Relaxed point defects in Bi2SiO5 (Cmc21)

Each is one defect in a periodic cell, named by the atoms that it adds and removes. Nearby atoms may have rearranged, and its site needn't be the most stable one. Unless it was free, the lattice is the bulk crystal's, which may come from another functional.

Zn in place of one Bi atom (Bi15O40Si8Zn, charge -1), loosely relaxed in r2SCAN:
64
Lattice="7.6182 2.7448 5.3403 7.6182 2.7448 -5.3403 0 10.9794 0" pbc="T T T"
O 7.548 5.719 -4.274
O 7.549 11.082 -4.227
O 9.117 3.791 -3.412
O 6.358 3.642 -3.189
Si 7.705 4.526 -3.128
O 6.213 9.171 -3.079
O 8.98 9.196 -3.088
Si 7.593 9.998 -2.97
Bi 10.146 6.995 -2.658
Bi 10.199 12.517 -2.703
Bi 5.08 7.041 -2.646
Bi 4.996 12.473 -2.563
O 7.745 5.3 -1.645
O 7.584 10.854 -1.553
O 3.815 2.922 -1.462
O 11.414 8.323 -1.456
O 11.441 11.083 -1.481
O 3.778 5.61 -1.447
O 11.412 5.567 -1.434
O 3.822 8.355 -1.44
O 11.392 13.823 -1.401
O 3.639 11.2 -1.296
O 1.364 4.623 -0.459
O 6.257 7.205 -0.51
O 13.853 10.089 -0.511
O 8.97 12.809 -0.474
Si 7.645 6.401 -0.384
O 9.01 7.254 -0.438
O 1.347 9.963 -0.405
O 6.21 12.768 -0.383
O 13.819 15.506 -0.424
Si 7.608 11.972 -0.315
Bi 5.057 3.948 0.032
Bi 2.508 6.724 0.003
Bi 10.145 9.438 0.02
Bi 10.126 3.938 0.065
Bi 12.737 6.66 0.05
Bi 5.138 9.44 0.053
Bi 12.663 12.214 0.058
Zn 2.849 1.105 0.321
O 7.613 5.55 1.036
O 7.637 11.128 1.112
O 3.797 2.652 1.217
O 3.769 5.404 1.208
O 11.439 5.4 1.25
O 3.844 8.127 1.208
O 11.418 8.134 1.219
O 11.429 10.87 1.194
O 11.391 13.649 1.308
O 4.009 10.81 1.363
O 6.331 9.089 2.144
O 8.937 3.657 2.221
O 6.181 3.751 2.307
Si 7.59 4.522 2.347
O 9.062 9.251 2.268
Si 7.643 10.001 2.34
Bi 5.101 7.004 2.696
Bi 10.126 7.036 2.701
Bi 5.086 12.517 2.69
Bi 10.038 12.621 2.881
O 7.654 5.436 3.72
O 7.524 10.816 3.778
Si 7.617 6.525 4.976
Si 7.57 11.925 5.037

Zn in place of one Bi atom (Bi15O40Si8Zn, charge +1), loosely relaxed in r2SCAN:
64
Lattice="7.6182 2.7448 5.3403 7.6182 2.7448 -5.3403 0 10.9794 0" pbc="T T T"
O 7.657 5.733 -4.261
O 7.61 11.13 -4.211
O 9.105 3.737 -3.355
O 6.322 3.717 -3.212
Si 7.718 4.529 -3.122
O 6.258 9.201 -3.049
O 9.025 9.236 -3.05
Si 7.63 10.04 -2.943
Bi 5.104 7.023 -2.625
Bi 10.029 7.125 -2.575
Bi 10.224 12.497 -2.61
Bi 5.036 12.382 -2.533
O 7.764 5.279 -1.628
O 11.388 5.577 -1.55
O 3.784 5.548 -1.451
O 7.621 10.905 -1.537
O 3.674 2.793 -1.405
O 3.822 8.277 -1.385
O 11.373 8.363 -1.443
O 11.482 11.073 -1.407
O 3.754 11.036 -1.3
O 11.479 13.795 -1.319
O 1.265 4.697 -0.582
O 8.95 7.344 -0.52
O 13.787 9.985 -0.454
O 13.825 15.471 -0.473
Si 7.65 6.394 -0.388
O 6.192 7.07 -0.445
O 1.352 10.104 -0.392
O 9.035 12.783 -0.359
O 6.259 12.855 -0.427
Si 7.62 12.007 -0.281
Bi 5.187 4.11 0.013
Bi 2.554 6.723 0.035
Bi 10.175 9.565 0.01
O 3.5 2.603 0.064
Bi 10.103 3.909 0.132
Bi 12.678 6.72 0.14
Bi 5.112 9.463 0.084
Bi 12.766 12.182 0.091
Zn 2.552 11.7 0.263
O 7.748 5.577 1.047
O 7.573 11.136 1.134
O 3.82 5.353 1.223
O 11.393 8.201 1.222
O 11.427 5.424 1.345
O 3.826 8.151 1.278
O 11.447 10.938 1.261
O 11.444 13.655 1.338
O 3.976 10.844 1.399
O 6.165 3.787 2.134
O 8.927 3.59 2.214
O 9.047 9.248 2.238
Si 7.609 4.506 2.323
O 6.294 9.143 2.276
Si 7.635 10.021 2.369
Bi 5.139 7.009 2.735
Bi 9.983 7.171 2.676
Bi 10.122 12.527 2.798
Bi 5.127 12.445 2.874
O 7.619 5.366 3.73
O 7.659 10.869 3.794
Si 7.603 6.49 4.968
Si 7.629 11.965 5.05

Zn in place of one Bi atom (Bi15O40Si8Zn, atomic moments summing to 0.9 μB), loosely relaxed in r2SCAN:
64
Lattice="7.6182 2.7448 5.3403 7.6182 2.7448 -5.3403 0 10.9794 0" pbc="T T T"
O 7.532 5.716 -4.256
O 7.574 11.104 -4.233
O 9.111 3.77 -3.452
O 6.349 3.638 -3.172
Si 7.708 4.51 -3.126
O 6.235 9.163 -3.105
O 8.998 9.223 -3.086
Si 7.599 10.009 -2.972
Bi 10.126 6.995 -2.652
Bi 10.213 12.515 -2.682
Bi 5.064 7.028 -2.647
Bi 5.059 12.566 -2.531
O 7.783 5.269 -1.635
O 7.571 10.86 -1.553
O 3.809 8.411 -1.465
O 11.454 11.064 -1.494
O 3.845 2.975 -1.446
O 3.761 5.649 -1.426
O 11.382 5.553 -1.419
O 11.412 8.303 -1.444
O 11.406 13.823 -1.377
O 3.645 11.273 -1.272
O 6.235 7.136 -0.49
O 1.351 9.884 -0.523
O 13.855 10.074 -0.522
O 8.996 12.796 -0.489
O 1.367 4.621 -0.433
Si 7.651 6.373 -0.373
O 8.993 7.261 -0.437
O 6.236 12.809 -0.395
O 13.837 15.522 -0.435
Si 7.62 11.983 -0.319
Bi 10.132 3.946 0.038
Bi 2.46 6.717 0.036
Bi 12.71 6.667 0.044
Bi 10.134 9.422 0.028
Bi 12.696 12.149 0.047
Bi 5.062 4.007 0.055
Bi 5.179 9.446 0.099
Zn 2.885 1.158 0.356
O 7.672 5.515 1.051
O 7.635 11.152 1.122
O 3.81 2.684 1.239
O 3.749 5.424 1.226
O 3.848 8.128 1.19
O 11.418 8.129 1.231
O 11.41 10.87 1.196
O 11.436 5.38 1.254
O 11.378 13.618 1.334
O 4.039 10.814 1.379
O 6.35 9.055 2.076
O 8.907 3.567 2.237
O 6.16 3.78 2.335
O 9.07 9.266 2.271
Si 7.64 9.991 2.322
Si 7.594 4.502 2.372
Bi 5.088 6.957 2.677
Bi 10.123 7.055 2.72
Bi 5.105 12.538 2.708
Bi 10.127 12.693 2.909
O 7.7 5.415 3.741
O 7.445 10.752 3.777
Si 7.622 6.513 4.99
Si 7.541 11.88 4.999

Zn in place of one Bi atom (Bi15O40Si8Zn, charge +2, atomic moments summing to 0.9 μB), relaxed in r2SCAN:
64
Lattice="7.6182 2.7448 5.3403 7.6182 2.7448 -5.3403 0 10.9794 0" pbc="T T T"
O 7.628 5.631 -4.265
O 7.865 11.11 -4.187
O 6.317 9.213 -3.174
Bi 5.478 12.571 -3.216
O 6.206 3.726 -3.119
O 8.96 3.684 -3.12
Si 7.598 4.545 -3.016
O 9.089 9.156 -3.034
Si 7.71 9.99 -2.954
Bi 10.112 6.922 -2.72
Bi 5.064 7.131 -2.623
Bi 10.19 12.406 -2.565
O 3.784 2.113 -1.612
O 7.589 5.39 -1.594
O 11.412 5.535 -1.484
O 3.773 5.624 -1.485
O 11.401 8.262 -1.488
O 3.863 8.589 -1.468
O 7.667 10.833 -1.526
O 11.474 10.965 -1.442
O 11.435 13.753 -1.37
O 3.136 11.988 -1.271
O 1.355 4.585 -0.492
O 9.016 7.302 -0.46
O 6.246 7.362 -0.477
O 13.834 9.993 -0.452
O 1.366 10.2 -0.452
Si 7.619 6.509 -0.362
O 9.09 12.716 -0.376
Si 7.669 11.945 -0.268
O 6.302 12.774 -0.324
Bi 12.633 6.826 -0.116
Bi 10.119 9.459 -0.107
O 13.859 15.411 -0.094
Bi 10.141 3.969 0.049
Bi 12.768 12.118 0.02
Bi 5.12 3.776 0.13
Bi 2.524 6.653 0.093
Bi 5.207 9.411 0.145
Zn 2.317 11.81 0.526
O 7.606 5.707 1.079
O 11.385 8.212 1.15
O 3.707 2.559 1.176
O 3.816 5.34 1.225
O 11.522 5.459 1.182
O 3.898 8.089 1.225
O 11.352 10.977 1.225
O 7.707 11.084 1.156
O 3.864 10.813 1.321
O 11.476 13.727 1.371
O 8.878 3.629 2.056
O 6.141 3.822 2.13
Si 7.59 4.556 2.279
O 6.259 9.194 2.299
O 9.007 9.155 2.292
Si 7.64 10.016 2.419
Bi 10.041 7.236 2.638
Bi 4.957 12.378 2.594
Bi 10.076 12.529 2.588
Bi 5.13 6.919 2.668
O 7.628 5.35 3.726
O 7.68 10.905 3.815
Si 7.625 6.449 4.986
Si 7.71 11.985 5.089

Ca in place of one Bi atom (Bi15CaO40Si8, charge -1), loosely relaxed in r2SCAN:
64
Lattice="7.6182 2.7448 5.3403 7.6182 2.7448 -5.3403 0 10.9794 0" pbc="T T T"
O 7.636 11.13 -4.251
O 7.678 5.621 -4.232
O 6.241 3.725 -3.108
O 9.011 3.681 -3.128
O 6.247 9.197 -3.129
O 9.008 9.212 -3.11
Si 7.644 4.504 -2.985
Si 7.625 10.023 -3.004
Bi 10.165 7.008 -2.669
Bi 10.158 12.544 -2.713
Bi 5.105 7.031 -2.633
Bi 5.042 12.479 -2.61
O 7.669 5.342 -1.553
O 7.604 10.867 -1.579
O 11.44 8.306 -1.454
O 3.832 11 -1.454
O 11.44 11.056 -1.46
O 3.759 2.81 -1.432
O 11.4 5.546 -1.427
O 3.808 5.562 -1.447
O 3.8 8.291 -1.434
O 11.407 13.802 -1.432
O 13.868 9.993 -0.452
O 1.322 10.117 -0.462
O 1.393 4.56 -0.43
O 6.237 7.243 -0.44
O 9.005 7.293 -0.407
O 6.215 12.761 -0.414
O 8.984 12.783 -0.414
O 13.808 15.503 -0.409
Si 7.633 6.457 -0.31
Si 7.61 11.957 -0.318
Ca 2.442 1.226 0.009
Bi 5.062 3.938 0.017
Bi 10.121 3.947 0.005
Bi 2.519 6.708 0.008
Bi 12.727 6.65 0.019
Bi 10.155 9.433 0.007
Bi 5.074 9.502 0.015
Bi 12.708 12.19 0.007
O 7.649 5.627 1.128
O 7.598 11.092 1.093
O 3.804 5.437 1.214
O 11.413 5.416 1.243
O 3.808 8.163 1.213
O 11.44 8.157 1.22
O 11.45 10.9 1.219
O 11.419 13.651 1.213
O 3.782 2.739 1.272
O 3.9 10.875 1.291
O 9.019 3.683 2.237
O 9.03 9.219 2.247
O 6.245 3.726 2.267
O 6.27 9.153 2.257
Si 7.642 4.508 2.365
Si 7.629 10.004 2.355
Bi 5.038 12.493 2.63
Bi 5.103 7.037 2.667
Bi 10.156 7.023 2.674
Bi 10.131 12.532 2.717
O 7.725 5.313 3.818
O 7.615 10.872 3.766
Si 7.645 6.464 5.027
Si 7.599 11.987 5.011

Ca in place of one Bi atom (Bi15CaO40Si8, charge +1), loosely relaxed in r2SCAN:
64
Lattice="7.6182 2.7448 5.3403 7.6182 2.7448 -5.3403 0 10.9794 0" pbc="T T T"
O 7.531 11.193 -4.27
O 7.808 5.547 -4.203
O 8.972 3.515 -3.151
O 6.311 9.098 -3.206
O 9.053 9.391 -3.077
O 6.206 3.78 -3.046
Si 7.59 10.063 -3.041
Si 7.681 4.441 -2.942
Bi 5.055 6.915 -2.712
Bi 10.089 7.038 -2.657
Bi 10.086 12.462 -2.551
Bi 5.143 12.711 -2.575
O 7.437 10.889 -1.612
O 11.436 13.796 -1.576
O 7.797 5.259 -1.513
O 3.729 2.881 -1.411
O 3.751 5.579 -1.408
O 11.367 5.581 -1.399
O 3.903 8.28 -1.434
O 11.39 8.274 -1.399
O 11.407 11.001 -1.409
O 3.824 11.091 -1.308
O 1.264 10.134 -0.533
O 9.08 12.607 -0.531
O 6.34 12.96 -0.455
O 13.751 15.554 -0.495
O 1.331 4.649 -0.389
O 6.186 6.995 -0.378
O 8.931 7.326 -0.365
O 13.816 9.84 -0.363
Si 7.594 11.966 -0.353
Si 7.662 6.349 -0.26
Ca 2.203 1.364 -0.021
Bi 4.97 4.029 0.044
Bi 12.648 6.763 -0.001
Bi 5.406 9.154 -0.018
Bi 10.108 9.473 0.015
Bi 10.221 3.949 0.086
Bi 2.525 6.816 0.058
Bi 12.741 12.148 0.08
O 3.938 10.895 0.159
O 7.568 11.137 1.075
O 7.72 5.54 1.181
O 3.932 8.203 1.236
O 11.436 10.878 1.24
O 3.699 2.781 1.305
O 3.743 5.5 1.273
O 11.404 5.46 1.256
O 11.38 8.186 1.259
O 11.479 13.629 1.312
O 8.996 3.545 2.233
O 6.321 9.103 2.189
O 9.061 9.323 2.277
Si 7.622 10.042 2.344
O 6.21 3.777 2.435
Si 7.678 4.45 2.431
Bi 5.065 6.968 2.729
Bi 10.042 7.087 2.714
Bi 5.104 12.686 2.697
Bi 10.143 12.465 2.8
O 7.521 10.887 3.751
O 7.884 5.273 3.877
Si 7.538 12.019 4.972
Si 7.659 6.441 5.081

Ca in place of one Bi atom (Bi15CaO40Si8, atomic moments summing to 0.9 μB), loosely relaxed in r2SCAN:
64
Lattice="7.6182 2.7448 5.3403 7.6182 2.7448 -5.3403 0 10.9794 0" pbc="T T T"
O 7.589 11.152 -4.267
O 7.685 5.625 -4.222
O 6.236 3.724 -3.115
O 9.014 3.666 -3.136
O 6.259 9.175 -3.146
O 9.016 9.258 -3.112
Si 7.648 4.494 -2.985
Si 7.614 10.043 -3.016
Bi 10.124 7.069 -2.659
Bi 10.195 12.564 -2.683
Bi 5.116 7.001 -2.633
Bi 5.039 12.5 -2.581
O 7.568 10.879 -1.591
O 7.675 5.321 -1.544
O 11.442 11.08 -1.46
O 3.736 2.814 -1.408
O 3.798 5.552 -1.445
O 11.356 5.583 -1.407
O 3.827 8.272 -1.436
O 11.425 8.317 -1.439
O 3.85 10.99 -1.423
O 11.433 13.844 -1.417
O 13.791 15.459 -0.553
O 13.842 9.953 -0.46
O 1.309 10.117 -0.471
O 1.36 4.583 -0.444
O 6.226 7.216 -0.433
O 8.986 7.288 -0.39
O 6.23 12.805 -0.429
O 9.007 12.757 -0.438
Si 7.625 6.431 -0.297
Si 7.607 11.97 -0.329
Ca 2.441 1.22 0.013
Bi 5.03 3.969 -0.003
Bi 2.525 6.731 0.006
Bi 12.678 6.716 0.044
Bi 5.119 9.47 0.006
Bi 10.134 9.464 0.013
Bi 12.731 12.184 0.035
Bi 10.117 3.942 0.057
O 7.616 5.584 1.139
O 7.574 11.108 1.089
O 3.788 5.453 1.219
O 3.805 8.204 1.211
O 11.413 8.161 1.224
O 11.46 10.885 1.222
O 11.432 13.637 1.224
O 3.776 2.757 1.294
O 11.404 5.424 1.253
O 4.004 10.931 1.34
O 9.007 3.644 2.223
O 6.289 9.12 2.231
O 9.042 9.216 2.203
O 6.231 3.673 2.312
Si 7.635 9.992 2.328
Si 7.635 4.471 2.382
Bi 5.095 7.046 2.669
Bi 10.121 7.029 2.689
Bi 10.158 12.513 2.733
Bi 4.97 12.568 2.692
O 7.743 5.283 3.827
O 7.648 10.825 3.754
Si 7.635 6.45 5.027
Si 7.602 11.961 4.966

Ca in place of one Bi atom (Bi31CaO80Si16, charge +2, atomic moments summing to 0.9 μB), loosely relaxed in r2SCAN:
128
Lattice="0 -10.9794 5.3403 7.6182 8.2345 5.3403 -7.6182 2.7448 10.6806" pbc="T T T"
O 1.247 0.805 2.21
Si 0.001 -3.747 2.339
O 0.023 -2.905 3.761
O 3.903 2.839 3.855
O 1.388 -0.981 4.817
O 1.316 -6.408 4.863
Si -0.027 -7.267 5.044
Si 0.006 -1.819 5.015
O -1.381 -1.01 4.96
Bi 2.533 -4.368 5.374
Bi -2.536 1.215 5.365
Bi 2.568 1.245 5.359
Bi 5.065 4.06 5.416
O 0.077 -8.149 6.443
O 0.111 -2.663 6.434
O -0.011 2.864 6.457
O 3.81 -2.888 6.591
O -3.792 -0.095 6.56
O 3.798 -0.083 6.557
O 3.809 2.691 6.554
O 3.776 5.461 6.595
O 1.381 0.926 7.532
O -1.496 -9.935 7.626
O 1.388 -4.608 7.638
O -1.38 -4.528 7.562
O 6.221 3.688 7.585
Si -0.04 -9.241 7.711
Si 0.018 -3.744 7.704
O -1.402 0.967 7.66
Si 0.005 1.755 7.702
Bi -2.518 -1.307 7.921
Bi -2.511 -6.699 8.046
Bi 2.506 -1.208 8.037
Bi -5.1 1.483 8.024
Bi 5.075 1.539 8.03
Bi 5.073 7.053 8.047
Bi 2.438 -6.675 8.133
Bi 2.469 4.304 8.066
O 0.024 -8.37 9.121
O 0 -2.866 9.109
O 0.052 2.594 9.133
O -3.773 -2.717 9.238
O -3.761 -0.027 9.191
O 3.792 0.069 9.244
O 3.791 2.803 9.24
O 3.79 5.561 9.246
O -3.791 -5.447 9.28
O 3.751 -5.408 9.255
O 3.794 -2.676 9.266
O -3.837 2.699 9.273
O 3.788 8.307 9.263
O -1.382 -6.442 10.247
O -6.327 1.787 10.162
O -1.379 4.524 10.224
O 1.395 4.539 10.25
O 1.39 -6.465 10.258
O 6.16 -3.762 10.275
O 1.393 -0.967 10.267
O -1.372 -0.929 10.258
O 6.17 1.709 10.275
Si -0.01 -7.274 10.377
Si 0.004 -1.774 10.37
Si 0.007 3.72 10.368
Bi -2.431 1.095 10.508
Bi 2.497 -4.228 10.729
Bi -5.067 -1.517 10.651
Bi 5.049 -1.497 10.725
Bi 2.51 1.223 10.714
Bi 5.082 3.943 10.685
Bi 2.502 6.7 10.704
Bi -2.525 -4.301 10.759
O -0.036 -2.636 11.781
O -3.799 0.082 11.847
O 0.023 2.891 11.804
O -3.827 3.264 11.808
O -3.813 -8.312 11.921
O 3.767 -2.791 11.941
O -3.802 -2.74 11.909
O 3.786 -0.046 11.93
O 3.806 2.694 11.935
O -3.925 4.609 11.912
O 3.804 5.42 11.913
O -3.831 -5.534 11.977
O 1.327 -4.56 12.915
O -6.228 -1.811 12.895
O -1.367 0.964 12.932
O -1.381 6.369 12.888
O 1.391 6.438 12.948
O 1.414 0.979 12.953
Si 0.018 1.775 13.046
Si -0.016 7.221 13.031
O -1.462 -4.444 13.087
Si -0.03 -3.701 13.07
Bi -5.118 -3.921 13.301
Bi -2.531 -1.097 13.299
Bi 2.506 -1.186 13.393
Bi 2.549 4.251 13.383
Bi -2.612 -6.78 13.496
Bi -5.205 1.607 13.464
Bi -2.215 4.357 13.583
O 0.065 -2.83 14.472
O 0.007 2.632 14.476
O -3.783 2.816 14.532
O -0.091 8.043 14.461
O -3.759 -2.708 14.554
O -3.874 0.037 14.582
O 3.816 0.062 14.605
O -3.891 -5.436 14.715
O -1.419 -0.989 15.596
O -1.29 4.56 15.639
Ca -5.58 -7.047 15.705
Si -0.003 -1.751 15.738
O 1.367 -0.911 15.666
O 1.468 4.471 15.687
Si -0.05 9.167 15.688
Bi -2.478 -4.157 15.761
Si 0.072 3.682 15.771
Bi -2.558 1.138 16.038
Bi 2.54 1.202 16.052
O -0.034 -2.644 17.134
O 0.001 8.345 17.122
O -3.846 -3.072 17.186
O 0.006 2.824 17.18
O -1.374 0.9 18.301
O 1.421 0.938 18.39
Si 0.008 1.715 18.422
Bi -2.498 -1.195 18.779
O 0.052 2.523 19.88

Mn in place of one Si atom (Bi16MnO40Si7, charge +3, atomic moments summing to 1.8 μB), loosely relaxed in r2SCAN:
64
Lattice="7.6182 2.7448 5.3403 7.6182 2.7448 -5.3403 0 10.9794 0" pbc="T T T"
O 7.621 5.741 -4.179
O 7.623 11.133 -4.25
O 8.961 3.723 -3.085
O 6.226 3.751 -3.086
O 6.253 9.199 -3.111
O 9.039 9.228 -3.109
Si 7.638 10.031 -2.998
Mn 7.603 4.593 -2.896
Bi 5.111 7.053 -2.654
Bi 10.116 7.079 -2.677
Bi 5.005 12.384 -2.703
Bi 10.239 12.365 -2.672
O 7.631 10.886 -1.577
O 11.385 5.551 -1.464
O 3.775 11.045 -1.464
O 3.786 2.769 -1.442
O 3.85 5.538 -1.44
O 3.819 8.305 -1.44
O 11.449 8.278 -1.435
O 11.473 11.036 -1.445
O 11.401 13.786 -1.445
O 7.604 5.242 -1.294
O 9.009 7.325 -0.45
O 1.377 10.042 -0.485
O 13.862 10.046 -0.453
O 6.232 12.815 -0.457
O 13.835 15.52 -0.463
O 1.411 4.538 -0.439
O 6.235 7.323 -0.418
O 9.006 12.804 -0.415
Si 7.614 11.98 -0.323
Si 7.627 6.56 -0.192
Bi 12.607 6.697 -0.083
Bi 2.562 1.188 -0.047
Bi 10.113 3.88 0.046
Bi 2.547 6.707 0.005
Bi 5.141 9.428 0.042
Bi 10.141 9.458 0.035
Bi 12.769 12.178 0.035
Bi 5.061 3.904 0.052
O 7.602 11.127 1.095
O 3.787 2.641 1.228
O 3.826 5.408 1.223
O 11.401 5.403 1.224
O 11.431 8.149 1.217
O 3.833 8.153 1.239
O 3.795 10.893 1.224
O 11.458 10.901 1.229
O 7.644 5.797 1.26
O 11.421 13.633 1.253
O 8.981 3.711 2.179
O 6.21 3.769 2.173
O 6.248 9.166 2.198
O 9.023 9.202 2.214
Si 7.623 10.007 2.333
Si 7.614 4.552 2.367
Bi 5.14 7.009 2.675
Bi 10.153 7.04 2.682
Bi 10.111 12.433 2.692
Bi 5.066 12.456 2.699
O 7.623 5.295 3.849
O 7.616 10.835 3.765
Si 7.632 6.5 4.984
Si 7.609 11.961 4.999

Mn in place of one Si atom (Bi16MnO40Si7, charge +1, atomic moments summing to 1.9 μB), loosely relaxed in r2SCAN:
64
Lattice="7.6182 2.7448 5.3403 7.6182 2.7448 -5.3403 0 10.9794 0" pbc="T T T"
O 7.625 11.12 -4.253
O 7.623 5.774 -4.167
O 6.224 3.71 -3.073
O 8.985 3.685 -3.08
O 6.238 9.2 -3.119
O 9.013 9.199 -3.115
Si 7.627 10.016 -3.003
Mn 7.613 4.579 -2.888
Bi 5.086 7.039 -2.664
Bi 10.136 7.062 -2.69
Bi 5.031 12.427 -2.695
Bi 10.219 12.413 -2.664
O 7.628 10.858 -1.579
O 3.802 2.775 -1.452
O 3.82 5.557 -1.455
O 11.407 5.556 -1.474
O 3.789 11.044 -1.474
O 11.462 11.041 -1.454
O 11.418 13.788 -1.455
O 3.814 8.31 -1.447
O 11.43 8.287 -1.444
O 7.615 5.273 -1.29
O 1.396 4.562 -0.452
O 1.38 10.027 -0.48
O 13.855 10.052 -0.465
O 6.237 12.781 -0.452
O 13.843 15.513 -0.457
O 6.23 7.316 -0.38
O 9.005 7.323 -0.389
O 9.015 12.767 -0.421
Si 7.619 11.962 -0.329
Si 7.621 6.542 -0.172
Bi 2.566 1.217 -0.063
Bi 12.648 6.701 -0.082
Bi 5.096 3.922 0.021
Bi 10.121 3.915 0.024
Bi 2.525 6.694 -0.009
Bi 5.12 9.438 0.023
Bi 10.134 9.447 0.021
Bi 12.741 12.187 0.021
O 7.603 11.108 1.092
O 3.796 2.668 1.223
O 3.802 5.418 1.217
O 11.432 5.423 1.214
O 3.824 8.165 1.23
O 11.44 8.172 1.214
O 3.792 10.903 1.211
O 11.448 10.907 1.222
O 11.422 13.647 1.236
O 7.626 5.763 1.282
O 6.22 3.738 2.243
O 8.989 3.702 2.234
O 6.245 9.161 2.207
O 9.017 9.199 2.217
Si 7.62 9.998 2.333
Si 7.616 4.528 2.407
Bi 5.11 7.006 2.663
Bi 10.168 7.018 2.659
Bi 5.079 12.484 2.675
Bi 10.12 12.473 2.678
O 7.607 10.832 3.762
O 7.63 5.295 3.878
Si 7.626 6.508 5.009
Si 7.613 11.955 4.997

Mn in place of one Si atom (Bi16MnO40Si7, charge -1, atomic moments summing to 3.8 μB), loosely relaxed in r2SCAN:
64
Lattice="7.6182 2.7448 5.3403 7.6182 2.7448 -5.3403 0 10.9794 0" pbc="T T T"
O 7.645 5.623 -4.275
O 7.576 11.089 -4.251
O 6.239 9.151 -3.098
O 8.999 9.194 -3.113
O 5.904 3.812 -3
O 9.337 3.774 -2.988
Si 7.607 9.993 -2.997
Mn 7.627 4.403 -2.831
Bi 5.095 6.983 -2.675
Bi 10.148 6.981 -2.663
Bi 5.031 12.56 -2.668
Bi 10.205 12.557 -2.683
O 7.599 10.848 -1.58
O 3.775 5.583 -1.462
O 11.46 5.584 -1.453
O 3.827 8.307 -1.481
O 11.395 8.314 -1.465
O 11.44 11.045 -1.46
O 3.727 2.801 -1.428
O 3.8 11.053 -1.447
O 11.525 13.769 -1.445
O 7.64 4.999 -1.02
O 1.349 4.579 -0.506
O 6.233 7.204 -0.468
O 8.976 7.258 -0.461
O 13.844 9.986 -0.504
O 6.251 12.813 -0.478
O 9.017 12.757 -0.472
O 1.406 9.994 -0.392
O 13.886 15.571 -0.418
Si 7.617 11.972 -0.35
Si 7.62 6.417 -0.19
Bi 10.125 3.949 -0.053
Bi 5.103 3.978 -0.054
Bi 2.51 6.712 0.012
Bi 5.114 9.436 -0.026
Bi 10.127 9.463 -0.03
Bi 12.713 12.186 -0.002
Bi 2.529 1.236 0.082
Bi 12.719 6.741 0.096
O 7.596 11.14 1.083
O 3.842 2.684 1.219
O 3.771 5.413 1.203
O 11.37 5.422 1.199
O 3.833 8.163 1.19
O 11.38 8.194 1.2
O 3.899 10.903 1.199
O 11.426 10.902 1.204
O 11.43 13.633 1.207
O 7.629 5.907 1.392
O 8.981 3.715 2.122
O 6.244 3.764 2.155
O 6.244 9.18 2.203
O 8.998 9.228 2.221
Si 7.606 10.026 2.329
Si 7.631 4.557 2.364
Bi 5.096 7.004 2.669
Bi 10.093 7.044 2.675
Bi 10.169 12.522 2.669
Bi 5.131 12.566 2.68
O 7.584 10.878 3.751
O 7.668 5.234 3.859
Si 7.621 6.438 5.006
Si 7.62 11.961 5.023

Mn in place of one Si atom (Bi16MnO40Si7, charge -3, atomic moments summing to 4 μB), loosely relaxed in r2SCAN:
64
Lattice="7.6182 2.7448 5.3403 7.6182 2.7448 -5.3403 0 10.9794 0" pbc="T T T"
O 7.507 11.038 -4.264
O 7.947 5.789 -4.22
O 5.765 3.779 -3.055
O 6.242 9.101 -3.064
O 8.996 9.213 -3.1
O 9.45 3.631 -3.013
Si 7.586 9.973 -2.989
Mn 7.621 4.232 -2.901
Bi 5.127 6.945 -2.703
Bi 10.081 6.958 -2.664
Bi 10.211 12.544 -2.724
Bi 5.015 12.62 -2.697
O 7.551 10.842 -1.583
O 3.784 5.571 -1.457
O 3.836 8.263 -1.476
O 11.371 8.286 -1.472
O 3.679 2.815 -1.408
O 11.405 5.531 -1.446
O 3.825 11.003 -1.435
O 11.469 11.002 -1.441
O 11.567 13.715 -1.44
O 7.769 5.118 -1.068
O 1.241 4.767 -0.67
O 9.034 12.686 -0.463
O 6.261 12.845 -0.485
O 6.212 7.182 -0.432
O 8.95 7.388 -0.389
O 13.789 9.853 -0.421
Si 7.6 11.967 -0.357
O 13.887 15.577 -0.41
O 1.42 9.943 -0.306
Si 7.639 6.457 -0.174
Bi 10.105 3.947 -0.102
Bi 5.049 4.018 -0.07
Bi 10.131 9.497 -0.053
Bi 2.531 6.764 -0.021
Bi 5.13 9.425 -0.049
Bi 12.701 12.189 -0.02
Bi 2.512 1.202 0.129
Bi 12.678 6.748 0.094
O 7.53 11.132 1.075
O 3.818 2.713 1.22
O 3.724 5.41 1.201
O 11.278 5.431 1.165
O 3.867 8.156 1.192
O 11.384 8.245 1.203
O 3.987 10.905 1.207
O 11.431 10.932 1.227
O 11.444 13.645 1.194
O 7.661 5.928 1.414
O 8.935 3.682 2.103
O 6.203 3.85 2.216
O 6.29 9.134 2.243
O 9.041 9.307 2.211
Si 7.614 10.035 2.333
Si 7.63 4.577 2.39
Bi 10.227 12.497 2.644
Bi 5.082 6.949 2.681
Bi 10.082 7.066 2.655
Bi 5.092 12.546 2.669
O 7.585 10.906 3.742
O 7.751 5.244 3.894
Si 7.662 6.477 5.03
Si 7.609 11.955 5.042
